Relaxed structures from a DFT study of Al on Si's site in a stack of amorphous SiO2 between Ru(0001) electrodes with 1.1 more O per nm²

They can include metastable forms and reference structures, such as a clean host or a free molecule. Learned potentials proposed many of the starting structures, and made any amorphous part.

A periodic cell (O74Ru75Si36), relaxed in r2SCAN:
185
Lattice="9.7515 0 0 0.3751 9.7442 0 0.5397 -0.2174 29.5115" pbc="T T T"
Ru 9.43 0.513 0.02
Ru 7.539 2.523 0.005
Ru 5.687 4.461 0.007
Ru 1.226 5.769 0.005
Ru 6.44 7.021 0.019
Ru 9.068 7.707 0.025
Ru 4.564 8.939 0.015
Ru 7.19 9.624 0.031
Ru 1.925 8.386 0.053
Ru 3.795 0.775 2.029
Ru 6.42 1.43 2.023
Ru 1.925 2.728 2.014
Ru 4.548 3.366 2.027
Ru 7.174 4.023 2.046
Ru 9.803 4.663 2.05
Ru 5.307 5.969 2.041
Ru 1.171 0.139 2.066
Ru 9.06 2.069 2.053
Ru 2.68 5.313 2.074
Ru 7.918 6.621 2.053
Ru 0.768 7.248 2.091
Ru 3.443 7.907 2.078
Ru 6.064 8.562 2.07
Ru 8.69 9.213 2.067
Ru 9.433 0.569 4.198
Ru 2.321 1.221 4.191
Ru 4.941 1.857 4.185
Ru 7.557 2.506 4.201
Ru 0.437 3.158 4.204
Ru 3.062 3.8 4.196
Ru 5.686 4.454 4.199
Ru 8.317 5.103 4.195
Ru 1.185 5.745 4.199
Ru 3.821 6.403 4.2
Ru 6.436 7.047 4.214
Ru 9.064 7.703 4.216
Ru 1.933 8.352 4.196
Ru 4.565 9.012 4.196
Ru 7.183 9.66 4.204
Ru 1.187 0.124 6.333
Ru 3.811 0.775 6.34
Ru 9.064 2.076 6.341
Ru 1.932 2.724 6.342
Ru 7.184 4.024 6.342
Ru 9.806 4.671 6.347
Ru 5.301 5.966 6.346
Ru 7.942 6.601 6.333
Ru 0.829 7.271 6.332
Ru 3.434 7.925 6.342
Ru 6.05 8.571 6.341
Ru 8.695 9.226 6.333
Ru 6.432 1.426 6.37
Ru 4.562 3.37 6.353
Ru 2.686 5.324 6.356
Ru 9.455 0.589 8.386
Ru 2.316 1.221 8.401
Ru 4.93 1.873 8.398
Ru 7.551 2.486 8.396
Ru 0.466 3.148 8.397
Ru 3.051 3.808 8.399
Ru 5.657 4.428 8.4
Ru 8.299 5.075 8.424
Ru 1.234 5.755 8.399
Ru 3.8 6.413 8.399
Ru 6.47 7.1 8.396
Ru 9.042 7.741 8.373
Ru 1.95 8.366 8.399
Ru 4.522 9.002 8.4
Ru 7.201 9.674 8.403
O 7.781 7.82 10.052
O 8.114 5.192 10.399
Si 8.077 6.618 11.142
O 9.528 6.89 11.853
O 6.843 6.681 12.194
O 5.51 8.941 12.617
O 2.686 0.576 12.856
O 4.282 6.554 12.975
O 1.81 5.649 13.135
Si 5.689 7.366 13.067
Si 0.696 6.851 13.172
Si 4.201 0.235 13.443
O 1.519 8.225 13.381
Si 3.287 5.605 13.844
O 4.952 1.608 13.873
O 4.022 4.156 13.975
Si 2.385 9.379 14.056
O 9.404 6.799 14.413
O 6.174 7.305 14.595
O 3.898 9.046 14.648
O 0.414 2.75 14.713
O 7.96 4.47 14.731
Si 4.37 2.815 14.823
O 1.188 0.384 15.23
O 2.969 6.162 15.339
O 2.985 2.28 15.427
Si 8.68 5.821 15.442
Si 9.035 3.54 15.543
Si 1.456 1.925 15.666
O 5.39 3.05 16.064
O 9.763 4.877 16.215
Si 6.266 7.254 16.19
O 7.709 6.574 16.471
O 8.493 2.55 16.732
Si 3.444 6.555 16.818
O 6.267 8.749 16.778
O 5.071 6.379 16.858
O 1.189 2.336 17.222
O 3.109 8.102 17.18
Si 5.62 2.757 17.651
O 6.29 1.304 17.935
Si 9.536 2.614 18.017
O 2.671 5.701 17.974
Si 6.192 9.535 18.182
O 6.578 3.849 18.332
O 4.177 2.852 18.382
O 4.299 -0.11 18.715
O 9.19 4.045 18.719
Si 3.393 8.676 18.671
O 2.128 9.544 19.098
O 9.575 1.54 19.23
Si 7.714 4.469 19.279
O 7.389 6.048 19.299
O 7.037 8.72 19.283
Si 2.807 6.009 19.584
O 3.692 7.386 19.638
Si 3.634 3.089 19.88
Si 1.188 1.026 19.971
O 2.251 2.258 20.085
Si 7.539 7.436 20.106
O 3.428 4.664 20.196
O 9.105 7.652 20.362
O 1.531 6.354 20.499
O 7.697 3.868 20.787
O 4.795 2.68 20.948
O 0.832 0.403 21.402
Si 10.046 6.851 21.396
O 6.779 7.257 21.532
O 9.358 5.527 22.028
Si 8.477 4.176 22.162
O 3.597 1.049 22.453
Si 4.658 2.271 22.494
O 10.269 7.901 22.61
O 9.399 2.93 22.664
Si 1.277 9.328 22.785
Si 6.694 7.893 23.013
O 7.749 9.153 23.07
O 5.988 1.652 23.162
O 5.218 8.512 23.212
O 7.336 4.372 23.281
O 2.697 8.746 23.276
O 4.14 3.513 23.406
Si 4.044 9.557 23.493
O 0.535 0.722 23.897
Si 6.94 0.664 24.015
Si 9.508 2.135 24.087
O 6.936 6.778 24.167
O 8.058 1.645 24.608
Si 7.052 5.22 24.618
O 3.78 0.545 24.933
Si 4.189 4.144 24.899
O 3.243 5.428 25.064
O 6.271 -0.137 25.24
O 10.103 3.147 25.21
O 5.692 4.618 25.263
O 8.225 4.996 25.698
O 3.62 3.009 25.946
Si 9.625 4.359 26.221
O 0.926 5.599 26.191
Si 3.802 1.451 26.258
Si 2.469 6.07 26.344
O 2.7 7.696 26.285
Si 5.95 -0.174 26.809
O 5.253 1.324 27.058
O 2.709 0.632 27.176
O 5.036 8.585 27.205
Si 3.323 8.685 27.447
O 7.673 9.231 27.557
O 9.464 3.761 27.726
O 3.042 5.485 27.762
Ru 2.796 0.996 29.48
Ru 5.445 1.666 29.462
Ru 0.918 2.963 29.48
Ru 3.605 3.615 29.499
Ru 8.851 4.86 29.479
Ru 4.302 6.135 29.492
